Relaxed structures: Fm-3m SrO(100) on P4/nmm CaHBr(001)

9 cells of SrO(100) on 8 of CaHBr(001), with [01-1] along [110]; the film is strained by −0.5% and −0.5% in the plane and +0.5% along its normal. The learned potential PET-MAD placed the film on the substrate, for up to three pairs of terminations. DFT then relaxed up to 6 Å on each side of the interface, with the rest of the substrate held and the rest of the film rigid, and the same atoms of each slab alone.

The interface (48 Br, 48 Ca, 48 H, 63 O and 63 Sr atoms), relaxed in r2SCAN+rVV10:
270
Lattice="7.681 7.681 0 -7.681 7.681 0 0 0 53.76" pbc="T T F"
Br -1.922 3.845 6.933
Br 1.919 3.845 6.933
Br -5.762 7.685 6.933
Br -1.922 7.685 6.933
Br 1.919 7.685 6.933
Br 5.759 7.685 6.933
Br -1.922 11.526 6.933
Br 1.919 11.526 6.933
Ca -0.001 1.923 8.289
Ca -3.842 5.763 8.289
Ca -0.001 5.763 8.289
Ca 3.839 5.763 8.289
Ca -3.842 9.604 8.289
Ca -0.001 9.604 8.289
Ca 3.839 9.604 8.289
Ca -0.001 13.444 8.289
H -0.001 0.002 9.576
H 1.914 1.922 9.575
H -3.841 3.843 9.576
H -0.001 3.843 9.576
H 3.84 3.843 9.576
H -1.927 5.762 9.575
H 1.914 5.762 9.575
H 5.754 5.762 9.575
H -3.841 7.683 9.576
H -0.001 7.683 9.576
H 3.84 7.683 9.576
H -1.927 9.603 9.575
H 1.914 9.603 9.575
H 5.754 9.603 9.575
H -0.001 11.524 9.576
H 1.914 13.443 9.575
Ca -1.926 3.843 10.87
Ca 1.914 3.843 10.87
Ca -5.767 7.683 10.87
Ca -1.926 7.683 10.87
Ca 1.914 7.683 10.87
Ca 5.755 7.683 10.87
Ca -1.926 11.524 10.87
Ca 1.914 11.524 10.87
Br 0 1.92 12.17
Br -3.841 5.761 12.17
Br 0 5.761 12.17
Br 3.841 5.761 12.17
Br -3.841 9.601 12.17
Br 0 9.601 12.17
Br 3.84 9.601 12.17
Br 0 13.442 12.17
Br -1.92 3.841 14.841
Br 1.92 3.841 14.841
Br -5.761 7.681 14.841
Br -1.92 7.681 14.841
Br 1.92 7.681 14.841
Br 5.761 7.681 14.841
Br -1.92 11.522 14.841
Br 1.92 11.521 14.841
Ca 0 1.92 16.153
Ca -3.841 5.761 16.153
Ca 0 5.761 16.153
Ca 3.841 5.761 16.153
Ca -3.841 9.601 16.153
Ca 0 9.601 16.153
Ca 3.84 9.601 16.153
Ca 0 13.442 16.153
H 0 0 17.445
H -1.92 1.92 17.445
H 1.92 1.92 17.445
H -3.84 3.841 17.445
H 0 3.841 17.445
H 3.841 3.841 17.445
H -5.761 5.761 17.445
H -1.92 5.761 17.445
H 1.92 5.761 17.445
H 5.761 5.761 17.445
H -3.841 7.681 17.445
H 0 7.681 17.445
H 3.841 7.681 17.445
H -1.92 9.601 17.445
H 1.92 9.601 17.445
H 0 11.522 17.445
Ca -1.92 3.841 18.738
Ca 1.92 3.841 18.738
Ca -5.761 7.681 18.738
Ca -1.92 7.681 18.738
Ca 1.92 7.681 18.738
Ca 5.761 7.681 18.738
Ca -1.92 11.522 18.738
Ca 1.92 11.521 18.738
Br 0 1.92 20.05
Br -3.841 5.761 20.05
Br 0 5.761 20.05
Br 3.841 5.761 20.05
Br -3.841 9.601 20.05
Br 0 9.601 20.05
Br 3.84 9.601 20.05
Br 0 13.442 20.05
Br -1.92 3.841 22.721
Br 1.92 3.841 22.721
Br -5.761 7.681 22.721
Br -1.92 7.681 22.721
Br 1.92 7.681 22.721
Br 5.761 7.681 22.721
Br -1.92 11.522 22.721
Br 1.92 11.521 22.721
Ca -0.003 1.921 24.034
Ca -3.84 5.757 24.031
Ca 0.004 5.761 24.037
Ca 3.84 5.764 24.046
Ca -3.84 9.605 24.031
Ca 0.004 9.601 24.036
Ca 3.84 9.597 24.044
Ca -0.004 13.441 24.035
H -0.001 0 25.322
H -1.918 1.921 25.322
H 1.919 1.921 25.324
H -3.84 3.841 25.325
H 0 3.84 25.325
H -1.919 5.759 25.324
H 1.918 5.76 25.322
H -3.84 7.681 25.323
H 0.001 7.681 25.322
H 3.84 7.681 25.319
H -1.919 9.602 25.324
H 1.919 9.601 25.323
H -3.84 11.52 25.325
H 0 11.522 25.325
H -1.918 13.441 25.322
H 1.919 13.44 25.324
Ca -1.919 3.836 26.612
Ca 1.919 3.845 26.614
Ca -5.766 7.681 26.599
Ca -1.914 7.681 26.601
Ca 1.923 7.681 26.626
Ca 5.757 7.681 26.618
Ca -1.919 11.525 26.614
Ca 1.919 11.516 26.612
Br -3.84 5.762 27.943
Br -3.84 9.6 27.945
Br -0.002 1.917 27.959
Br 0.004 5.764 27.959
Br 3.84 5.768 27.95
Br 0.004 9.598 27.961
Br 3.84 9.593 27.951
Br -0.003 13.444 27.957
Sr -1.19 2.612 31.311
Sr -3.751 5.173 31.32
Sr 1.369 5.174 31.309
Sr -6.312 7.734 31.308
Sr -1.191 7.734 31.308
O 1.376 7.733 31.347
Sr 3.93 7.734 31.305
Sr -3.751 10.294 31.319
Sr 1.369 10.293 31.309
Sr -1.19 12.855 31.311
O 1.375 2.62 31.368
O -1.198 5.167 31.373
O 3.931 5.167 31.391
O -3.75 7.733 31.372
O 6.483 7.733 31.354
O -1.198 10.301 31.371
O 3.931 10.301 31.389
O 1.375 12.848 31.37
O -1.187 2.61 33.838
O 1.366 5.177 33.836
O -6.315 7.734 33.825
O -1.187 7.734 33.827
O 3.929 7.734 33.835
O 1.366 10.29 33.835
O -1.187 12.857 33.839
Sr 1.37 2.615 33.865
O -3.752 5.176 33.852
Sr -1.192 5.172 33.865
Sr 3.93 5.173 33.868
Sr -3.751 7.734 33.866
Sr 1.371 7.733 33.861
Sr 6.488 7.734 33.862
O -3.752 10.291 33.85
Sr -1.192 10.296 33.865
Sr 3.93 10.294 33.868
Sr 1.37 12.853 33.865
Sr -1.191 2.613 36.44
O 1.369 2.613 36.44
Sr -3.751 5.173 36.44
O -1.191 5.173 36.44
Sr 1.369 5.173 36.44
O 3.93 5.173 36.44
Sr -6.311 7.734 36.44
O -3.751 7.734 36.44
Sr -1.191 7.734 36.44
O 1.369 7.734 36.44
Sr 3.93 7.734 36.44
O 6.49 7.734 36.44
Sr -3.751 10.294 36.44
O -1.191 10.294 36.44
Sr 1.369 10.294 36.44
O 3.93 10.294 36.44
Sr -1.191 12.854 36.44
O 1.369 12.854 36.44
O -1.191 2.613 39.028
Sr 1.369 2.613 39.028
O -3.751 5.173 39.028
Sr -1.191 5.173 39.028
O 1.369 5.173 39.028
Sr 3.93 5.173 39.028
O -6.311 7.734 39.028
Sr -3.751 7.734 39.028
O -1.191 7.734 39.028
Sr 1.369 7.734 39.028
O 3.93 7.734 39.028
Sr 6.49 7.734 39.028
O -3.751 10.294 39.028
Sr -1.191 10.294 39.028
O 1.369 10.294 39.028
Sr 3.93 10.294 39.028
O -1.191 12.854 39.028
Sr 1.369 12.854 39.028
Sr -1.191 2.613 41.616
O 1.369 2.613 41.616
Sr -3.751 5.173 41.616
O -1.191 5.173 41.616
Sr 1.369 5.173 41.616
O 3.93 5.173 41.616
Sr -6.311 7.734 41.616
O -3.751 7.734 41.616
Sr -1.191 7.734 41.616
O 1.369 7.734 41.616
Sr 3.93 7.734 41.616
O 6.49 7.734 41.616
Sr -3.751 10.294 41.616
O -1.191 10.294 41.616
Sr 1.369 10.294 41.616
O 3.93 10.294 41.616
Sr -1.191 12.854 41.616
O 1.369 12.854 41.616
O -1.193 2.611 44.201
Sr 1.37 2.613 44.203
O -3.753 5.172 44.201
Sr -1.19 5.174 44.203
O 1.367 5.172 44.201
Sr 3.93 5.173 44.203
O -6.313 7.732 44.201
Sr -3.751 7.734 44.203
O -1.193 7.732 44.201
Sr 1.37 7.734 44.203
O 3.928 7.732 44.201
Sr 6.49 7.734 44.203
O -3.753 10.292 44.201
Sr -1.19 10.294 44.203
O 1.367 10.292 44.201
Sr 3.93 10.294 44.203
O -1.193 12.853 44.201
Sr 1.37 12.854 44.203
O 1.368 2.606 46.69
O -1.192 5.166 46.69
O 3.928 5.166 46.69
O -3.753 7.726 46.69
O 1.368 7.726 46.69
O 6.489 7.726 46.69
O -1.192 10.287 46.69
O 3.928 10.287 46.69
O 1.368 12.847 46.69
Sr -1.192 2.61 46.762
Sr -3.752 5.171 46.762
Sr 1.368 5.171 46.762
Sr -6.313 7.731 46.762
Sr -1.192 7.731 46.762
Sr 3.929 7.731 46.762
Sr -3.752 10.291 46.762
Sr 1.368 10.291 46.762
Sr -1.192 12.852 46.762

The strained slab of Fm-3m SrO(100) alone (63 O and 63 Sr atoms), relaxed in r2SCAN+rVV10:
126
Lattice="7.681 7.681 0 -7.681 7.681 0 0 0 28.8" pbc="T T F"
Sr -1.189 2.615 6.683
O 1.371 2.613 6.742
Sr -3.749 5.175 6.683
O -1.189 5.173 6.742
Sr 1.371 5.175 6.683
O 3.932 5.173 6.742
Sr -6.31 7.735 6.683
O -3.749 7.734 6.742
Sr -1.189 7.735 6.683
O 1.371 7.734 6.742
Sr 3.932 7.735 6.683
O 6.492 7.734 6.742
Sr -3.749 10.296 6.683
O -1.189 10.294 6.742
Sr 1.371 10.296 6.683
O 3.932 10.294 6.742
Sr -1.189 12.856 6.683
O 1.371 12.854 6.742
O -1.189 2.615 9.21
Sr 1.372 2.615 9.236
O -3.749 5.175 9.21
Sr -1.189 5.176 9.236
O 1.372 5.175 9.21
Sr 3.932 5.176 9.236
O -6.309 7.736 9.21
Sr -3.749 7.736 9.236
O -1.189 7.736 9.21
Sr 1.372 7.736 9.236
O 3.932 7.736 9.21
Sr 6.492 7.736 9.236
O -3.749 10.296 9.21
Sr -1.189 10.296 9.236
O 1.372 10.296 9.21
Sr 3.932 10.296 9.236
O -1.189 12.856 9.21
Sr 1.372 12.857 9.236
Sr -1.188 2.616 11.812
O 1.372 2.616 11.812
Sr -3.748 5.177 11.812
O -1.188 5.177 11.812
Sr 1.372 5.177 11.812
O 3.933 5.177 11.812
Sr -6.309 7.737 11.812
O -3.748 7.737 11.812
Sr -1.188 7.737 11.812
O 1.372 7.737 11.812
Sr 3.933 7.737 11.812
O 6.493 7.737 11.812
Sr -3.748 10.297 11.812
O -1.188 10.297 11.812
Sr 1.372 10.297 11.812
O 3.933 10.297 11.812
Sr -1.188 12.858 11.812
O 1.372 12.858 11.812
O -1.188 2.616 14.4
Sr 1.372 2.616 14.4
O -3.748 5.177 14.4
Sr -1.188 5.177 14.4
O 1.372 5.177 14.4
Sr 3.933 5.177 14.4
O -6.309 7.737 14.4
Sr -3.748 7.737 14.4
O -1.188 7.737 14.4
Sr 1.372 7.737 14.4
O 3.933 7.737 14.4
Sr 6.493 7.737 14.4
O -3.748 10.297 14.4
Sr -1.188 10.297 14.4
O 1.372 10.297 14.4
Sr 3.933 10.297 14.4
O -1.188 12.858 14.4
Sr 1.372 12.858 14.4
Sr -1.188 2.616 16.988
O 1.372 2.616 16.988
Sr -3.748 5.177 16.988
O -1.188 5.177 16.988
Sr 1.372 5.177 16.988
O 3.933 5.177 16.988
Sr -6.309 7.737 16.988
O -3.748 7.737 16.988
Sr -1.188 7.737 16.988
O 1.372 7.737 16.988
Sr 3.933 7.737 16.988
O 6.493 7.737 16.988
Sr -3.748 10.297 16.988
O -1.188 10.297 16.988
Sr 1.372 10.297 16.988
O 3.933 10.297 16.988
Sr -1.188 12.858 16.988
O 1.372 12.858 16.988
O -1.19 2.615 19.573
Sr 1.373 2.616 19.576
O -3.75 5.175 19.573
Sr -1.188 5.177 19.576
O 1.37 5.175 19.573
Sr 3.933 5.177 19.576
O -6.311 7.735 19.573
Sr -3.748 7.737 19.576
O -1.19 7.735 19.573
Sr 1.373 7.737 19.576
O 3.931 7.735 19.573
Sr 6.493 7.737 19.576
O -3.75 10.296 19.573
Sr -1.188 10.298 19.576
O 1.37 10.296 19.573
Sr 3.933 10.297 19.576
O -1.19 12.856 19.573
Sr 1.373 12.858 19.576
Sr -1.189 2.614 22.134
O 1.371 2.609 22.062
Sr -3.749 5.174 22.134
O -1.189 5.169 22.062
Sr 1.371 5.174 22.134
O 3.931 5.169 22.062
Sr -6.31 7.734 22.134
O -3.75 7.73 22.062
Sr -1.189 7.734 22.134
O 1.371 7.73 22.062
Sr 3.932 7.734 22.134
O 6.492 7.73 22.062
Sr -3.75 10.295 22.134
O -1.189 10.29 22.062
Sr 1.371 10.295 22.134
O 3.931 10.29 22.062
Sr -1.189 12.855 22.134
O 1.371 12.85 22.062
